Relaxed structures: amorphous Hf80Zr20 oxynitride with 50% N

A learned potential made each cell by melting and quenching, and DFT then relaxed it at 0 K.

A cell of the glass, with its volume free (Hf32N32O32Zr8), relaxed in r2SCAN+rVV10:
104
Lattice="10.9905 0 0 0 10.9905 0 0 0 10.9905" pbc="T T T"
N 10.864 5.564 0.056
Zr 8.283 1.189 0.168
Hf 6.233 8.824 0.242
Hf 2.227 9.431 0.391
N 6.562 0.133 0.476
O 7.752 3.231 0.479
Hf 3.812 3.545 0.542
Hf 0.468 3.655 0.848
Zr 6.273 5.742 0.804
N 4.319 9.582 1.036
N 9.538 10.464 1.034
O 10.004 2.129 1.079
O 7.799 7.821 1.078
N 2.256 4.719 1.311
Hf 9.408 6.195 1.561
N 2.264 7.572 1.574
N 4.3 1.518 1.681
N 5.018 4.361 1.904
N 1.513 10.302 2.189
Zr 10.728 0.722 2.437
N 7.682 5.376 2.434
Zr 8.666 9.187 2.363
Hf 6.051 0.533 2.532
O 7.81 1.415 2.505
N 1.25 2.282 2.518
Zr 8.51 3.401 2.45
N 10.292 4.478 2.49
N 5.166 6.822 2.581
N 10.147 7.793 2.643
Hf 3.144 5.935 2.749
Hf 2.831 0.95 2.933
N 6.578 9.569 2.946
Hf 4.595 8.723 3.043
Hf 1.068 8.259 3.109
Hf 6.014 5.059 3.615
O 1.27 6.068 3.886
N 9.973 2.07 3.97
Zr 0.396 3.512 3.983
O 8.981 10.129 4.229
N 3.915 10.612 4.163
O 7.303 3.517 4.259
N 3.006 7.936 4.313
O 3.961 5.159 4.527
O 6.438 0.772 4.663
O 3.263 2.158 4.67
O 0.669 10.186 4.731
O 5.555 8.383 5.036
Hf 8.284 1.77 5.084
Hf 7.05 9.685 5.12
O 9.651 5.663 5.3
Hf 2.459 9.591 5.442
O 6.262 5.84 5.517
Hf 4.611 0.892 5.694
Hf 0.468 6.086 5.791
Hf 4.429 6.917 5.783
Hf 3.305 3.739 6.011
N 1.261 4.162 5.996
Hf 8.027 4.968 6.133
O 0.651 8.106 6.069
Hf 10.017 9.755 6.129
O 5.184 2.68 6.526
N 8.684 3.131 6.507
N 8.299 8.595 6.455
N 8.692 0.4 6.638
O 5.865 10.384 6.706
O 3.263 10.909 6.906
O 3.112 8.377 7.01
O 3.815 5.465 7.123
O 5.357 7.502 7.677
N 2.938 2.872 7.85
O 0.513 1.929 7.865
O 0.115 9.755 7.944
Zr 9.509 2.019 8.008
N 0.547 6.12 8.037
N 7.94 5.7 8.074
Hf 7.447 7.761 8.091
Hf 4.546 9.522 8.137
Hf 1.336 8.057 8.21
Hf 7.247 0.117 8.291
Hf 1.262 3.978 8.306
Hf 4.917 2.632 8.627
O 5.231 0.578 8.728
N 7.274 2.156 8.912
O 9.764 3.888 9.046
Hf 4.418 6.078 9.045
Hf 2.011 1.192 9.105
N 6.46 9.342 9.215
Hf 9.809 6.049 9.294
O 9.118 8 9.284
N 9.036 0.332 9.383
O 2.981 7.5 9.409
Hf 7.584 4.044 9.563
O 3.225 10.264 9.584
O 2.732 4.965 9.699
N 5.448 4.325 9.892
N 3.65 1.996 10.138
O 1.16 2.835 10.109
Zr 10.281 9.794 10.069
N 0.765 8.257 10.261
O 0.97 0 10.447
N 5.434 7.104 10.529
O 8.242 5.668 10.767
Hf 4.64 0.367 10.861
Hf 1.745 6.407 10.884

A cell of the glass, with its volume free (Hf32N32O32Zr8), relaxed in r2SCAN+rVV10:
104
Lattice="10.9668 0 0 0 10.9668 0 0 0 10.9668" pbc="T T T"
Hf 2.62 7.862 0.025
Zr 8.862 5.68 0.098
O 6.196 9.124 0.125
Hf 6.12 0.221 0.206
O 9.792 3.735 0.173
N 4.336 2.931 0.292
Zr 10.565 10.586 0.365
N 6.935 6.241 0.715
Hf 8.161 8.734 0.792
N 1.257 9.224 0.779
O 1.69 0.937 0.852
N 6.941 1.977 1.127
Hf 0.331 2.574 1.088
N 9.742 1.296 1.482
Zr 3.083 4.59 1.459
O 1.829 6.59 1.47
N 3.871 8.515 1.555
O 4.568 0.279 1.848
Hf 0.059 7.789 1.9
N 5.26 4.504 2.014
O 9.891 5.953 2.022
N 9.636 9.34 2.097
Hf 2.551 10.353 2.05
O 7.142 10.52 2.085
Hf 5.139 2.443 2.314
O 7.164 8.083 2.576
Hf 6.296 6.138 2.735
Hf 5.477 9.395 2.709
Hf 8.15 1.364 2.782
O 3.138 2.804 2.76
O 0.571 3.587 2.755
Zr 2.921 7.522 3.289
O 3.158 5.488 3.355
O 1.613 0.397 3.548
Hf 9.893 4.713 3.612
O 7.748 5.237 3.612
N 1.11 8.565 3.56
O 8.797 2.971 3.841
O 3.652 9.659 3.793
Zr 8.456 9.327 3.895
N 6.246 2.108 4.034
O 5.063 7.377 3.956
Hf 1.798 2.38 4.216
N 8.608 0.295 4.575
O 0.394 5.698 4.568
N 6.36 9.761 4.553
O 9.364 7.997 5.046
O 0.03 2.779 5.094
Hf 7.244 3.818 5.117
Hf 3.507 5.438 5.342
Hf 2.34 10.121 5.257
O 5.409 4.737 5.432
Hf 0.368 7.659 5.438
Hf 6.487 0.682 5.494
N 2.564 7.335 5.458
O 9.187 4.843 5.617
N 2.423 3.79 5.689
O 2.487 1.115 5.752
Hf 9.482 1.644 5.947
Hf 5.64 8.532 5.921
O 6.824 6.933 6.324
N 7.619 2.138 6.438
Hf 0.357 4.493 6.351
N 3.915 9.538 6.679
N 1.095 9.316 6.772
N 5.07 1.375 7.025
N 10.795 6.456 7.093
Hf 3.301 2.445 7.169
O 7.355 4.429 7.212
Zr 8.633 6.258 7.191
N 6.556 9.811 7.338
N 9.716 0.236 7.368
N 3.777 6.198 7.438
O 10.192 3.156 7.475
Hf 5.694 5.537 7.532
Hf 2.752 7.998 7.54
Hf 6.502 2.591 8.131
O 1.512 4.122 8.07
O 8.912 8.193 8.128
Hf 0.588 0.03 8.151
Hf 4.863 10.632 8.195
Hf 8.308 10.157 8.415
N 2.349 1.244 8.48
N 4.685 3.795 8.507
N 6.681 6.451 9.013
Hf 10.685 7.531 9.021
Zr 2.914 5.184 9.11
O 9.684 5.508 9.161
N 1.733 7.003 9.243
N 6.905 0.909 9.295
Hf 10.921 3.523 9.303
O 3.995 8.529 9.343
O 0.038 9.621 9.415
O 7.386 3.567 9.849
N 10.667 1.547 9.889
O 4.342 0.243 10.148
Hf 5.534 7.375 10.296
Hf 2.931 1.774 10.409
Zr 8.506 1.87 10.617
N 8.564 10.438 10.584
N 1.727 3.672 10.754
Hf 5.721 4.368 10.821
N 4.06 5.877 10.787
N 9.714 7.557 10.938

A cell of the glass, with its volume free (Hf32N32O32Zr8), relaxed in r2SCAN+rVV10:
104
Lattice="11.0951 0 0 0 11.0951 0 0 0 11.0951" pbc="T T T"
N 3.716 2.403 0.018
N 9.221 3.747 0.035
O 6.507 2.527 0.343
O 3.372 9.4 0.274
Hf 1.697 8.324 0.555
Hf 7.526 10.767 0.568
Hf 3.581 0.423 0.8
O 3.579 4.921 0.809
N 8.462 8.954 0.752
O 0.557 6.611 0.938
N 0.1 9.366 1.182
N 5.483 10.57 1.214
O 9.107 6.221 1.338
Hf 10.677 4.704 1.371
Hf 0.122 0.385 1.471
Hf 8.427 2.542 1.459
Hf 4.867 3.27 1.539
Zr 4.891 8.531 1.54
N 10.842 2.446 1.61
O 6.65 7.112 1.84
O 2.06 0.179 2.18
Zr 9.883 8.015 2.164
O 7.69 0.78 2.262
N 3.034 7.623 2.265
N 4.37 1.541 2.57
O 6.814 3.633 2.595
Hf 2.654 5.532 2.551
Hf 7.751 5.517 2.734
O 0.953 4.476 2.906
N 9.207 3.807 3.123
O 4.209 4.345 3.188
Hf 5.881 0.309 3.283
O 5.622 9.324 3.424
O 10.706 0.624 3.533
O 0.468 7.949 3.524
Hf 11.041 2.732 3.731
O 8.965 9.328 3.692
Hf 2.895 0.778 3.934
Hf 7.185 8.198 3.938
N 8.986 6.782 4.011
N 6.538 6.123 4.312
Hf 2.394 8.059 4.284
N 2.865 6.071 4.597
N 7.29 1.047 4.731
Hf 7.845 3.059 4.675
O 2.439 10.049 4.658
O 1.82 2.167 4.811
Hf 4.77 5.162 4.931
Zr 9.253 0.229 4.97
N 4.563 0.439 5.134
Zr 10.372 7.974 5.169
N 9.757 2.211 5.39
O 5.976 3.437 5.505
O 4.101 8.18 5.693
N 7.152 8.37 5.912
Hf 7.852 6.232 6.016
O 10.208 9.786 6.069
O 8.529 4.349 6.195
N 0.896 4.228 6.261
N 1.115 7.784 6.254
Zr 3.635 10.047 6.467
Zr 6.081 0.898 6.571
N 3.661 4.479 6.638
Hf 2.023 5.838 6.601
Hf 2.519 2.831 6.717
O 9.348 7.391 6.938
O 8.122 0.089 6.978
Hf 10.249 3.539 6.983
N 6.064 5.895 6.994
Hf 5.481 7.86 7.178
N 5.554 10.184 7.354
O 4.44 1.994 7.547
Hf 8.314 9.14 7.47
N 1.911 10.726 7.486
Hf 5.536 3.983 7.571
Hf 0.567 9.272 7.721
N 7.014 2.611 8.37
O 4.009 8.49 8.382
O 9.893 5.088 8.477
N 9.859 10.104 8.618
N 9.858 2.419 8.655
N 1.821 2.721 8.681
O 1.937 5.742 8.714
O 7.035 8.268 8.769
Hf 8.651 0.789 8.913
Hf 2.311 0.792 9.121
O 4.729 4.041 9.365
Hf 8.348 4.066 9.377
Hf 5.227 9.725 9.515
N 6.839 0.092 9.746
Zr 0.167 6.178 9.667
N 0.831 8.322 9.681
N 4.124 0.277 9.785
Hf 5.467 1.905 9.77
O 9.455 7.375 9.968
Hf 2.836 4.091 10.102
O 7.18 5.484 10.068
Zr 11.068 2.476 10.365
Hf 10.091 9.269 10.439
N 1.169 0.688 10.759
N 0.779 4.392 10.774
Hf 7.513 7.274 10.801
O 5.64 8.116 10.808
N 9.371 0.63 11.048

A cell of the glass, with its volume free (Hf32N32O32Zr8), relaxed in r2SCAN+rVV10:
104
Lattice="10.9924 0 0 0 10.9924 0 0 0 10.9924" pbc="T T T"
O 1.338 4.833 0.247
O 3.607 6.262 0.161
Hf 5.483 2.088 0.572
Hf 0.057 3.107 0.605
Hf 5.734 5.827 0.65
N 7.654 2.381 0.906
Hf 9.259 6.485 0.881
Hf 7.183 9.035 0.87
O 1.89 2.496 1.018
Hf 3.193 4.245 1.038
Hf 8.892 0.629 1.329
O 0.277 7.225 1.404
Zr 3.84 8.882 1.465
N 1.831 10.363 1.549
N 7.551 5.44 1.604
N 10.135 4.696 1.725
N 5.688 7.758 1.773
O 4.226 2.612 2.071
O 4.736 5.083 2.238
N 4.428 10.705 2.238
Hf 2.802 1.132 2.293
N 8.598 7.955 2.278
N 10.022 2.104 2.379
Zr 8.487 3.605 2.492
N 7.387 10.491 2.455
O 10.137 10.356 2.649
Hf 0.737 9.043 2.652
O 2.342 4.945 2.818
Hf 0.546 5.67 2.871
O 2.633 8.098 2.943
Hf 7.101 6.746 3.184
Hf 5.688 10.418 3.7
Hf 8.626 9.402 3.752
N 1.644 1.821 3.908
Hf 10.736 0.91 4.024
O 0.333 7.385 3.986
Zr 4.023 5.322 4.118
O 7.977 3.183 4.447
O 8.667 5.955 4.381
O 6.783 8.513 4.456
N 1.057 10.05 4.549
O 0.18 4.803 4.66
N 5.999 5.739 4.678
N 5.451 1.121 4.851
N 8.819 0.26 4.982
O 4.396 9.242 4.974
Hf 2.326 8.293 5.107
Hf 1.218 3.239 5.395
N 3.169 4.057 5.496
N 3.639 6.747 5.536
O 9.264 8.518 5.519
Hf 7.262 1.561 5.71
Hf 10.127 6.613 5.684
Hf 7.591 4.763 5.839
Hf 5.584 7.451 5.868
Hf 4.446 2.616 6.097
N 0.091 1.655 6.221
O 1.156 6.961 6.29
Hf 1.48 10.989 6.377
N 3.275 1.057 6.724
N 6.368 3.264 6.698
Hf 4.601 10.42 6.658
Zr 8.865 10.155 6.777
N 9.381 5.008 6.926
N 6.687 10.81 6.869
N 2.423 9.252 6.986
Hf 2.597 5.602 7.113
O 6.986 6.434 7.062
O 1.195 4.081 7.356
O 5.179 8.533 7.571
O 9.99 7.368 7.697
N 10.78 10.26 7.787
Hf 0.787 8.304 8.001
O 4.019 3.277 8.086
O 4.252 5.998 8.156
N 8.68 0.921 8.329
Hf 10.699 1.473 8.306
O 8.048 9.027 8.395
Hf 10.65 4.944 8.497
Zr 5.635 4.478 8.742
O 4.54 10.758 8.671
N 1.444 6.37 8.792
Hf 8.112 6.953 8.762
Hf 3.608 1.49 8.931
O 1.678 0.989 8.982
Zr 6.615 10.641 9.005
O 7.562 4.144 9.132
Hf 4.607 7.772 9.346
O 6.117 1.678 9.575
N 10.261 3.121 9.596
Hf 8.144 2.405 9.748
N 6.261 6.484 9.754
Hf 9.629 9.898 9.768
O 9.518 5.915 9.917
N 0.427 8.771 10.047
O 5.801 9.154 10.306
N 3.05 8.702 10.502
Zr 1.596 10.444 10.545
O 8.604 8.102 10.631
Zr 1.645 6.97 10.691
N 7.892 10.715 10.738
N 10.541 0.478 10.788
N 4.976 3.914 10.754
O 3.763 1.072 10.898

A cell of the glass, with its volume free (Hf32N32O32Zr8), relaxed in r2SCAN+rVV10:
104
Lattice="10.9667 0 0 0 10.9667 0 0 0 10.9667" pbc="T T T"
Hf 4.204 9.391 0.062
N 1.454 6.595 0.185
N 4.133 7.236 0.473
N 7.762 8.538 0.479
N 9.435 6.179 0.697
Hf 7.935 4.359 0.931
O 9.808 0.431 0.969
Hf 5.595 1.655 1.058
N 6.54 5.895 1.082
O 3.581 4.439 1.254
O 8.567 2.48 1.592
N 0.178 3.801 1.584
Hf 8.059 10.374 1.6
Hf 2.337 7.617 1.796
N 1.323 1.169 1.864
O 0.877 9.067 1.945
O 3.474 9.684 1.954
O 3.849 1.865 2.141
Hf 2.141 3.245 2.133
Hf 7.867 7.219 2.108
O 6.762 0.766 2.445
Hf 10.364 1.938 2.412
O 6.071 3.506 2.443
Zr 5.093 5.333 2.442
Hf 10.516 5.708 2.708
N 8.475 4.981 2.834
N 1.607 6.027 2.869
Hf 2.854 0.297 3.014
O 7.355 9.04 2.96
O 9.685 7.627 3.087
O 3.963 7.126 3.249
O 9.316 10.658 3.337
O 6.452 6.467 3.641
Zr 7.521 2.616 3.696
Hf 10.83 9.291 3.672
N 1.747 3.225 4.127
N 9.619 2.51 4.253
O 1.519 10.478 4.345
Hf 2.577 6.187 4.61
N 5.435 9.81 4.59
N 10.246 5.491 4.736
Hf 5.301 7.874 4.736
N 4.182 4.762 4.794
Hf 8.152 5.737 4.758
O 1.037 7.973 4.769
Zr 7.765 10.014 4.791
O 3.778 1.204 4.921
N 7.114 1.147 5.313
Zr 10.961 3.664 5.298
N 7.236 4.003 5.297
O 7.363 8.001 5.289
Hf 3.21 3.017 5.547
O 3.393 7.76 5.739
N 9.714 9.199 5.729
Hf 5.228 0.195 6.031
Hf 1.981 9.517 6.125
O 1.334 5.718 6.152
Hf 10.641 7.215 6.165
Hf 5.628 4.846 6.349
Hf 8.275 2.241 6.693
N 8.776 6.443 6.742
O 9.792 0.931 6.822
N 5.642 6.875 6.802
O 1.731 3.196 6.948
O 6.787 9.956 7.016
N 3.735 9.83 7.154
N 1.351 0.166 7.331
O 4.455 3.568 7.268
N 10.067 3.556 7.273
Hf 7.426 7.941 7.345
N 0.718 8.487 7.494
Hf 10.209 10.058 7.606
O 7.1 4.082 7.834
Hf 4.15 7.887 7.779
Hf 1.414 5.046 8.013
N 4.967 1.069 8.076
Zr 0.434 1.785 8.1
Zr 8.967 5.029 8.233
N 7.574 1.587 8.534
N 2.733 6.548 8.578
O 8.686 9.059 8.596
Hf 3.149 0.199 8.705
Hf 5.846 2.872 8.856
N 10.765 6.08 8.871
Zr 6.388 10.734 9.038
O 7.733 6.636 9.195
N 5.491 8.677 9.291
N 10.253 0.696 9.448
Hf 1.305 7.916 9.452
O 5.066 5.28 9.567
O 1.796 1.359 9.738
O 1.744 4.166 9.828
N 2.458 9.575 10.013
O 9.244 3.823 10.189
Hf 8.676 1.733 10.316
Hf 5.987 6.863 10.348
Hf 9.157 7.788 10.255
O 10.751 9.037 10.286
Hf 3.243 5.551 10.488
N 4.805 0.313 10.576
N 6.543 2.987 10.768
Hf 0.034 5.029 10.811
O 7.374 0.268 10.856
Zr 0.67 10.957 10.928

A cell of the glass, with its volume free (Hf32N32O32Zr8), relaxed in r2SCAN+rVV10:
104
Lattice="10.9686 0 0 0 10.9686 0 0 0 10.9686" pbc="T T T"
N 2.067 10.662 0.315
Hf 4.856 3.68 0.534
Hf 3.943 9.912 0.497
Hf 10.33 6.266 0.65
O 8.401 8.076 0.706
N 7.894 10.926 0.701
O 0.732 4.733 0.835
N 4.123 1.531 0.878
O 0.966 2.083 0.879
O 8.45 5.455 0.85
Hf 0.86 9.138 1.077
Zr 4.13 6.705 1.301
O 9.279 2.43 1.394
N 6.611 2.852 1.406
Hf 6.99 9.317 1.614
O 6.166 7.397 1.769
O 10.413 10.182 1.836
Zr 2.379 1.129 2.027
N 3.875 4.797 2.053
O 0.284 7.388 2.065
N 2.996 8.333 2.139
O 5.18 10.221 2.114
Hf 0.187 3.339 2.302
Zr 9.153 0.557 2.447
Zr 8.079 4.112 2.432
Zr 5.635 1.482 2.693
N 9.976 4.815 2.947
O 1.973 2.897 3.219
O 1.794 10.361 3.174
O 6.676 5.349 3.251
N 7.782 9.291 3.375
O 3.761 0.857 3.523
O 7.511 1.054 3.619
Hf 1.545 7.6 3.592
N 10.593 1.541 3.719
Hf 7.091 7.28 3.81
Hf 3.25 4.311 3.912
Hf 3.775 9.721 3.993
N 5.04 2.944 4.217
O 5.308 8.2 4.188
N 1.449 5.637 4.323
O 8.987 7.031 4.557
N 8.285 3.768 4.693
O 0.322 8.779 4.701
Hf 0.568 10.834 4.865
Hf 9.947 5.26 5.004
O 5.368 10.758 4.973
Hf 6.355 4.326 5.093
Hf 7.378 10.395 5.08
N 2.914 8.018 5.247
Hf 9.49 2.173 5.368
N 9.465 10.392 5.453
Zr 4.141 1.447 5.633
N 4.033 5.421 5.636
O 6.605 6.338 5.625
N 2.597 10.896 5.756
Hf 9.643 8.415 5.948
Hf 4.819 7.385 5.975
Hf 2.023 6.356 6.158
O 7.923 1.242 6.372
O 3.03 3.057 6.394
N 10.597 3.772 6.356
N 7.245 8.777 6.489
N 0.017 1.076 6.629
O 0.112 6.938 6.599
O 8.833 5.701 6.884
O 6.037 3.698 7.027
Zr 1.15 2.64 7.189
N 4.94 0.998 7.546
O 4.502 8.841 7.484
Hf 9.456 0.09 7.708
Hf 4.187 4.56 7.651
Hf 7.29 6.78 7.685
Hf 3.005 10.195 7.665
Hf 6.869 2.038 7.937
N 5.218 6.368 7.992
N 9.763 8.988 8.008
N 2.438 5.674 8.117
Zr 6.289 9.718 8.299
Hf 9.629 4.437 8.387
N 2.075 8.59 8.509
O 2.296 0.931 8.638
Hf 0.26 7.657 8.682
N 7.619 0.161 8.853
N 8.514 2.825 8.935
N 0.547 3.101 9.071
Hf 3.599 7.298 9.075
O 7.922 5.637 9.237
N 7.222 8.254 9.355
Hf 4.158 1.548 9.498
N 3.609 3.567 9.622
N 10.78 5.768 9.56
O 4.512 10.435 9.611
N 10.129 0.247 9.739
O 6.04 2.258 9.879
Hf 1.674 4.681 9.926
Hf 0.821 1.194 10.071
Hf 8.967 9.464 10.17
N 10.732 8.273 10.582
Hf 7.925 1.818 10.719
O 2.743 6.382 10.718
O 4.608 8.14 10.698
Hf 7.121 6.646 10.787
O 5.47 5.511 10.937
